Relaxed point defects in Ba2PCl (R-3m)

Each is one defect in a periodic cell, named by the atoms that it adds and removes. Nearby atoms may have rearranged, and its site needn't be the most stable one. Unless it was free, the lattice is the bulk crystal's, which may come from another functional.

Ba in place of one P atom (Ba25Cl12P11, charge +3, atomic moments summing to 0.5 μB), relaxed in r2SCAN:
48
Lattice="-9.3266 2.6923 -7.5565 -2.3316 -9.4232 -7.5565 -11.6582 1.3462 7.5565" pbc="T T T"
Cl -11.684 -4.055 -11.28
Ba -7.123 -6.706 -9.354
Ba -9.287 -2.766 -9.285
Ba -11.673 -6.761 -9.184
Ba -14.009 -2.826 -9.128
Ba -3.97 -8.479 -8.448
P -9.279 -5.44 -7.558
P -18.746 -5.389 -7.519
P -11.574 -1.387 -7.54
P -16.229 -1.322 -7.491
P -13.984 -5.445 -7.422
Ba -6.99 -4.051 -5.944
Ba -9.257 -8.102 -5.844
Ba -11.576 -4.092 -5.84
Ba -20.906 -3.978 -5.785
Ba -16.327 -4.047 -5.794
Ba -9.293 -0.106 -5.813
Ba -13.895 0.02 -5.848
Ba -4.897 -7.923 -5.35
Cl -16.436 -6.753 -3.854
Cl -4.827 -2.953 -3.891
Cl -11.403 -6.689 -3.785
Cl -18.655 -2.726 -3.77
Cl -9.239 -2.654 -3.786
Cl -13.884 -2.463 -3.84
Cl -7.049 1.348 -3.795
Cl -16.233 1.357 -3.738
Cl -11.634 1.381 -3.726
Cl -7.054 -6.683 -3.649
Ba -13.483 -4.87 -2.063
Ba -2.587 -2.016 -2.094
Ba -18.545 2.647 -1.82
Ba -6.981 -1.367 -1.663
Ba -16.259 -1.337 -1.687
Ba -9.203 -5.367 -1.642
Ba -11.55 -1.219 -1.61
Ba -13.994 2.63 -1.552
P -16.14 -4.261 -0.116
P -4.364 -0.044 -0.075
P -11.552 -4.043 0.019
P -18.668 0.018 -0.048
P -13.978 -0.065 0.094
P -9.237 0.001 0.1
Ba -13.927 -2.782 1.669
Ba -16.353 1.324 1.72
Ba -9.22 -2.689 1.775
Ba -11.637 1.294 1.861
Cl -11.651 -1.563 3.745

Ba in place of one P atom (Ba25Cl12P11, charge +5), relaxed in r2SCAN:
48
Lattice="-9.3266 2.6923 -7.5565 -2.3316 -9.4232 -7.5565 -11.6582 1.3462 7.5565" pbc="T T T"
Cl -11.79 -4.674 -11.895
Ba -6.978 -6.76 -9.359
Ba -11.657 -6.768 -9.318
Ba -9.236 -2.685 -9.34
Ba -14.089 -2.744 -9.198
Ba -3.528 -8.482 -7.794
P -9.256 -5.429 -7.694
P -11.559 -1.317 -7.67
P -4.525 -5.685 -7.575
P -13.978 -5.417 -7.574
P -18.704 -5.435 -7.471
P -16.276 -1.306 -7.514
Ba -11.579 -4.085 -5.977
Ba -7.045 -4.038 -5.978
Ba -9.376 -8.042 -5.917
Ba -16.232 -3.996 -5.866
Ba -13.894 0.044 -5.925
Ba -9.329 -0.298 -5.715
Ba -20.608 -3.936 -5.595
Ba -5.393 -7.873 -5.121
Cl -4.895 -2.931 -3.884
Cl -13.919 -2.335 -3.901
Cl -9.323 -2.738 -3.761
Cl -7.018 1.294 -3.836
Cl -16.181 1.366 -3.799
Cl -11.634 1.369 -3.843
Cl -11.638 -6.712 -3.721
Cl -7.418 -6.437 -3.665
Cl -18.458 -2.671 -3.723
Cl -15.717 -6.963 -3.297
Ba -13.664 -4.697 -2.153
Ba -2.664 -1.83 -2.172
Ba -18.349 2.588 -1.881
Ba -6.996 -1.364 -1.695
Ba -9.349 -5.346 -1.574
Ba -16.274 -1.344 -1.637
Ba -11.596 -1.255 -1.614
Ba -14.001 2.56 -1.543
P -9.25 -0.016 0.007
P -4.195 0.036 -0.045
P -18.683 0.081 -0.041
P -11.719 -4.146 0.093
P -13.998 -0.116 0.144
Ba -9.257 -2.655 1.749
Ba -16.377 1.285 1.744
Ba -11.597 1.315 1.737
Ba -13.986 -2.833 1.764
Cl -11.592 -1.325 3.843

Ba in place of one P atom (Ba25Cl12P11, charge -1), relaxed in r2SCAN:
48
Lattice="-9.3266 2.6923 -7.5565 -2.3316 -9.4232 -7.5565 -11.6582 1.3462 7.5565" pbc="T T T"
Cl -11.661 -3.937 -11.257
Ba -6.943 -6.772 -9.269
Ba -11.656 -6.737 -9.314
Ba -9.332 -2.635 -9.273
Ba -13.98 -2.68 -9.247
P -18.695 -5.381 -7.57
P -13.984 -5.394 -7.563
P -9.308 -5.376 -7.61
P -11.638 -1.308 -7.558
Ba -9.3 -8.062 -5.895
Ba -16.338 -4.04 -5.88
Ba -11.63 -4.031 -5.897
Ba -6.98 -4.035 -5.908
Ba -13.948 0.019 -5.863
Ba -4.694 -8.067 -5.773
Ba -20.931 -4.012 -5.768
Ba -9.328 -0.034 -5.775
Cl -16.412 -6.674 -3.873
Cl -11.528 -6.656 -3.897
Cl -6.954 -6.746 -3.795
Cl -18.662 -2.702 -3.794
Cl -13.995 -2.73 -3.772
Cl -9.312 -2.655 -3.797
Cl -4.651 -2.688 -3.773
Cl -16.354 1.354 -3.774
Cl -11.781 1.268 -3.67
Cl -6.9 1.284 -3.697
Ba -13.982 -5.353 -1.795
Ba -2.38 -1.379 -1.803
Ba -18.616 2.677 -1.798
Ba -9.361 -5.409 -1.706
Ba -16.328 -1.355 -1.66
Ba -11.678 -1.358 -1.668
Ba -6.975 -1.348 -1.687
Ba -14.009 2.673 -1.674
P -16.3 -4.073 -0.006
P -11.67 -4.082 -0.013
P -6.992 -4.041 -0.006
P -18.669 0.029 -0.008
P -14.003 -0.012 0.042
P -9.326 0.003 -0.001
P -4.615 -0.011 0
Ba -13.978 -2.756 1.703
Ba -9.332 -2.711 1.678
Ba -11.654 1.344 1.748
Ba -16.369 1.382 1.701
Cl -11.651 -1.457 3.688
Ba -11.658 1.343 7.548

Ba in place of one P atom (Ba25Cl12P11, charge +2, atomic moments summing to 0.3 μB), relaxed in r2SCAN:
48
Lattice="-9.3266 2.6923 -7.5565 -2.3316 -9.4232 -7.5565 -11.6582 1.3462 7.5565" pbc="T T T"
Cl -11.661 -4.057 -11.256
Ba -7.2 -6.658 -9.339
Ba -9.294 -2.79 -9.263
Ba -11.678 -6.762 -9.161
Ba -13.993 -2.821 -9.143
Ba -4.169 -8.337 -8.659
P -18.741 -5.383 -7.553
P -9.296 -5.435 -7.518
P -11.593 -1.474 -7.488
P -16.214 -1.321 -7.497
P -13.991 -5.445 -7.435
Ba -6.972 -4.047 -5.907
Ba -9.233 -8.113 -5.825
Ba -11.602 -4.115 -5.798
Ba -20.951 -3.985 -5.841
Ba -16.338 -4.038 -5.812
Ba -9.307 -0.088 -5.845
Ba -13.897 0 -5.823
Ba -4.767 -7.991 -5.447
Cl -16.536 -6.702 -4.026
Cl -4.743 -2.906 -3.853
Cl -11.375 -6.697 -3.776
Cl -18.673 -2.719 -3.774
Cl -9.243 -2.666 -3.768
Cl -13.895 -2.547 -3.801
Cl -7.054 1.349 -3.8
Cl -6.973 -6.703 -3.689
Cl -16.235 1.36 -3.734
Cl -11.617 1.364 -3.715
Ba -2.467 -2.015 -1.95
Ba -13.409 -4.964 -1.916
Ba -18.636 2.687 -1.776
Ba -9.17 -5.363 -1.654
Ba -16.265 -1.35 -1.701
Ba -6.959 -1.362 -1.666
Ba -11.536 -1.235 -1.615
Ba -13.998 2.633 -1.579
P -16.212 -4.17 -0.105
P -18.68 0.002 -0.053
P -4.431 -0.048 -0.054
P -11.466 -3.99 0.055
P -13.969 -0.068 0.067
P -9.228 0.009 0.104
Ba -13.923 -2.783 1.665
Ba -16.362 1.309 1.68
Ba -9.193 -2.676 1.788
Ba -11.653 1.299 1.861
Cl -11.643 -1.586 3.747

Ba in place of one P atom (Ba25Cl12P11, charge +4, atomic moments summing to 0.2 μB), loosely relaxed in r2SCAN:
48
Lattice="-9.3266 2.6923 -7.5565 -2.3316 -9.4232 -7.5565 -11.6582 1.3462 7.5565" pbc="T T T"
Cl -11.662 -4.072 -11.329
Ba -7.169 -6.68 -9.356
Ba -9.293 -2.754 -9.286
Ba -11.653 -6.757 -9.219
Ba -14.028 -2.858 -9.131
Ba -3.984 -8.476 -8.573
P -9.291 -5.438 -7.556
P -13.983 -5.463 -7.481
P -18.698 -5.396 -7.504
P -11.588 -1.448 -7.498
P -16.216 -1.3 -7.503
Ba -7.007 -4.067 -5.946
Ba -9.286 -8.095 -5.843
Ba -11.609 -4.144 -5.839
Ba -20.865 -3.973 -5.793
Ba -16.289 -4.041 -5.81
Ba -9.287 -0.152 -5.809
Ba -13.897 0.025 -5.835
Ba -4.889 -7.921 -5.329
Cl -16.324 -6.792 -3.927
Cl -4.869 -2.976 -3.902
Cl -13.884 -2.436 -3.852
Cl -18.644 -2.721 -3.77
Cl -9.252 -2.694 -3.789
Cl -11.576 1.395 -3.786
Cl -7.035 1.352 -3.816
Cl -11.641 -6.763 -3.68
Cl -7.096 -6.691 -3.68
Cl -16.231 1.363 -3.726
Ba -13.464 -4.744 -1.974
Ba -2.708 -2.094 -2.007
Ba -16.272 -1.356 -1.691
Ba -6.99 -1.363 -1.682
Ba -18.48 2.613 -1.748
Ba -9.21 -5.36 -1.623
Ba -11.514 -1.198 -1.636
Ba -13.981 2.619 -1.578
P -16.124 -4.312 -0.095
P -4.333 -0.005 -0.066
P -13.981 -0.099 0.042
P -18.655 -0.01 -0.037
P -11.515 -3.99 0.084
P -9.21 0.007 0.066
Ba -13.91 -2.747 1.705
Ba -16.334 1.303 1.726
Ba -9.19 -2.655 1.788
Ba -11.625 1.283 1.751
Cl -11.699 -1.317 3.897

Ba in place of one P atom (Ba25Cl12P11, charge -2, atomic moments summing to 0.4 μB), relaxed in r2SCAN:
48
Lattice="-9.3266 2.6923 -7.5565 -2.3316 -9.4232 -7.5565 -11.6582 1.3462 7.5565" pbc="T T T"
Cl -11.671 -3.918 -11.263
Ba -6.944 -6.766 -9.296
Ba -11.664 -6.736 -9.345
Ba -14.003 -2.696 -9.265
Ba -9.333 -2.633 -9.3
P -18.676 -5.384 -7.56
P -13.981 -5.4 -7.574
P -9.311 -5.374 -7.647
P -11.648 -1.329 -7.6
Ba -9.311 -8.052 -5.924
Ba -16.315 -4.029 -5.887
Ba -11.631 -4.039 -5.926
Ba -6.996 -4.037 -5.932
Ba -13.936 0.03 -5.89
Ba -4.761 -8.025 -5.753
Ba -9.333 -0.104 -5.76
Ba -20.858 -3.962 -5.717
Cl -16.435 -6.654 -3.897
Cl -11.507 -6.64 -3.936
Cl -7.016 -6.745 -3.79
Cl -18.601 -2.662 -3.792
Cl -13.968 -2.677 -3.802
Cl -9.345 -2.697 -3.791
Cl -4.725 -2.726 -3.804
Cl -16.292 1.358 -3.804
Cl -11.797 1.262 -3.66
Cl -6.894 1.274 -3.701
Ba -2.467 -1.426 -1.889
Ba -18.555 2.64 -1.851
Ba -13.984 -5.276 -1.844
Ba -9.378 -5.412 -1.708
Ba -7.005 -1.353 -1.706
Ba -16.318 -1.345 -1.664
Ba -11.684 -1.341 -1.663
Ba -14.001 2.667 -1.668
P -16.309 -4.059 -0.02
P -11.668 -4.054 -0.001
P -6.995 -4.037 -0.018
P -18.667 0.02 -0.025
P -9.336 0.016 -0.01
P -4.64 0 -0.041
P -14.006 -0.008 0.059
Ba -13.986 -2.755 1.702
Ba -9.315 -2.691 1.672
Ba -16.378 1.384 1.7
Ba -11.654 1.352 1.762
Cl -11.651 -1.477 3.664
Ba -11.664 1.345 7.525

Cl in place of one P atom (Ba48Cl25P23, charge +2), relaxed in r2SCAN:
96
Lattice="13.9898 8.077 0 13.9898 -8.077 0 -4.6633 5.3847 -15.113" pbc="T T T"
Ba 0.015 2.686 -13.394
Ba 4.656 2.704 -13.41
Ba 9.328 2.712 -13.392
Ba 13.998 2.705 -13.409
Ba 18.64 2.685 -13.393
Ba 2.344 6.732 -13.41
Ba 6.99 6.718 -13.41
Ba 11.664 6.718 -13.41
Ba 16.309 6.731 -13.41
Ba 6.862 -1.27 -13.346
Ba 11.791 -1.269 -13.348
Ba 9.328 10.617 -13.346
Cl 9.328 -0.076 -11.419
Cl 4.681 -0.007 -11.365
Cl 13.973 -0.008 -11.365
Cl 2.332 4.039 -11.356
Cl 6.997 4.038 -11.355
Cl 11.658 4.038 -11.355
Cl 16.324 4.038 -11.355
Cl -2.401 4.082 -11.417
Cl 21.055 4.077 -11.414
Cl 4.666 8.078 -11.358
Cl 9.326 8.098 -11.365
Cl 13.99 8.08 -11.358
Ba 4.666 5.392 -9.252
Ba 13.99 5.387 -9.253
Ba 9.327 -2.686 -9.235
Ba 13.996 -2.69 -9.242
Ba 2.33 1.349 -9.248
Ba 11.655 1.348 -9.241
Ba 16.329 1.344 -9.247
Ba 20.977 1.342 -9.241
Ba 7.002 1.351 -9.242
Ba 9.325 5.382 -9.246
Ba 18.652 5.382 -9.242
Ba 11.663 9.421 -9.243
P 6.991 -1.343 -7.554
P 11.663 -1.345 -7.552
P 16.32 -1.347 -7.558
P 0 2.697 -7.559
P 4.666 2.692 -7.559
P 9.329 2.694 -7.554
P 13.989 2.692 -7.56
P 18.652 2.694 -7.556
P 23.317 2.689 -7.555
P 6.998 6.734 -7.556
P 11.655 6.732 -7.561
P 16.328 6.729 -7.56
Ba 11.655 -4.035 -5.871
Ba 4.666 0.005 -5.872
Ba 9.328 0 -5.86
Ba 13.993 0.004 -5.867
Ba 18.652 -0.006 -5.863
Ba 2.341 4.044 -5.873
Ba 6.989 4.042 -5.868
Ba 11.663 4.038 -5.872
Ba 16.316 4.036 -5.872
Ba 20.988 4.037 -5.866
Ba 9.322 8.076 -5.872
Ba 13.991 8.072 -5.879
Cl 9.328 -2.695 -3.757
Cl 18.652 -2.692 -3.757
Cl 6.993 1.348 -3.759
Cl 11.66 1.348 -3.759
Cl 16.322 1.348 -3.759
Cl 20.985 1.347 -3.758
Cl 13.993 -2.711 -3.749
Cl 2.263 1.31 -3.7
Cl 25.718 1.304 -3.698
Cl 9.344 5.395 -3.749
Cl 18.637 5.393 -3.749
Cl 13.99 5.463 -3.695
Ba 13.99 -5.231 -1.769
Ba 11.526 6.655 -1.767
Ba 16.456 6.656 -1.768
Ba 7.009 -1.345 -1.704
Ba 11.654 -1.332 -1.704
Ba 16.327 -1.332 -1.704
Ba 20.974 -1.346 -1.704
Ba 4.678 2.701 -1.721
Ba 9.319 2.681 -1.704
Ba 13.99 2.675 -1.722
Ba 18.662 2.682 -1.704
Ba 23.302 2.7 -1.72
P 11.691 -4.095 0
P 16.289 -4.093 0
P 6.996 -4.038 0
Cl 0.001 0.001 -0.001
P 4.599 0.001 -0.001
P 9.327 0.001 -0.001
P 13.991 0.001 -0.001
P 18.654 0.001 0
P 23.382 0.001 0
P 6.996 4.04 0
P 11.691 4.094 -0.001
P 16.29 4.096 -0.001

P in place of one Cl atom (Ba48Cl23P25, charge -2), relaxed in r2SCAN:
96
Lattice="13.9898 8.077 0 13.9898 -8.077 0 -4.6633 5.3847 -15.113" pbc="T T T"
P 9.322 13.456 -15.104
P 7.026 1.327 -15.044
P 4.664 5.419 -15.044
P 16.289 9.405 -15.045
Ba 6.97 -1.349 -13.415
Ba 11.655 -1.343 -13.418
Ba 0.008 2.705 -13.421
Ba 4.664 2.69 -13.418
Ba 9.32 2.715 -13.423
Ba 13.991 2.691 -13.43
Ba 18.649 2.678 -13.426
Ba 2.321 6.714 -13.421
Ba 7.01 6.714 -13.421
Ba 11.666 6.733 -13.427
Ba 16.338 6.726 -13.421
Ba 9.325 10.759 -13.422
Cl 4.652 -0.01 -11.331
Cl 9.34 0.007 -11.34
Cl 13.996 0.014 -11.346
Cl -2.334 4.034 -11.347
Cl 2.335 4.04 -11.325
Cl 16.305 4.022 -11.336
Cl 20.976 4.02 -11.348
Cl 7.005 4.054 -11.324
Cl 11.677 4.05 -11.335
Cl 4.656 8.079 -11.33
Cl 9.336 8.072 -11.342
Cl 13.986 8.059 -11.326
Ba 9.325 -2.693 -9.252
Ba 13.981 -2.707 -9.251
Ba 2.334 1.339 -9.253
Ba 7.018 1.346 -9.257
Ba 20.969 1.36 -9.251
Ba 4.664 5.39 -9.25
Ba 11.669 9.437 -9.251
Ba 11.642 1.347 -9.249
Ba 16.314 1.34 -9.244
Ba 9.33 5.394 -9.246
Ba 13.989 5.382 -9.241
Ba 18.659 5.359 -9.249
P 16.322 -1.353 -7.557
P 6.963 -1.329 -7.626
P 11.689 -1.331 -7.625
P 0.017 2.681 -7.558
P 4.666 2.694 -7.567
P 9.327 2.714 -7.557
P 13.985 2.695 -7.553
P 18.634 2.68 -7.551
P 23.315 2.655 -7.626
P 6.992 6.733 -7.556
P 11.661 6.732 -7.554
P 16.32 6.725 -7.557
Ba 4.683 -0.011 -5.868
Ba 13.968 -0.014 -5.87
Ba 18.65 0.008 -5.859
Ba 2.325 4.029 -5.861
Ba 7 4.032 -5.859
Ba 11.648 4.033 -5.856
Ba 16.327 4.031 -5.858
Ba 9.325 8.102 -5.864
Ba 13.989 8.085 -5.855
Ba 11.546 -3.977 -5.766
Ba 9.327 -0.129 -5.767
Ba 21.095 4.101 -5.766
P 9.326 -2.694 -3.777
Cl 14.074 -2.694 -3.779
Cl 18.648 -2.693 -3.78
Cl 2.328 1.344 -3.779
Cl 16.318 1.344 -3.778
Cl 20.939 1.271 -3.777
Cl 25.688 1.276 -3.775
Cl 6.953 1.418 -3.781
Cl 11.703 1.414 -3.779
Cl 9.323 5.383 -3.779
Cl 13.988 5.383 -3.776
Cl 18.57 5.383 -3.776
Ba 7.105 -1.411 -1.791
Ba 11.548 -1.412 -1.79
Ba 23.315 2.818 -1.79
Ba 13.968 -5.377 -1.688
Ba 16.314 -1.342 -1.697
Ba 20.993 -1.345 -1.7
Ba 4.662 2.681 -1.701
Ba 9.326 2.664 -1.692
Ba 13.991 2.681 -1.697
Ba 18.674 2.702 -1.687
Ba 11.651 6.735 -1.698
Ba 16.327 6.737 -1.696
P 16.322 -4.036 0.001
P 4.645 0.009 0
P 14.008 0.01 -0.005
P 18.657 -0.006 -0.004
P 23.314 -0.026 -0.001
P 6.99 4.033 -0.003
P 11.66 4.033 -0.003
P 16.32 4.042 -0.002
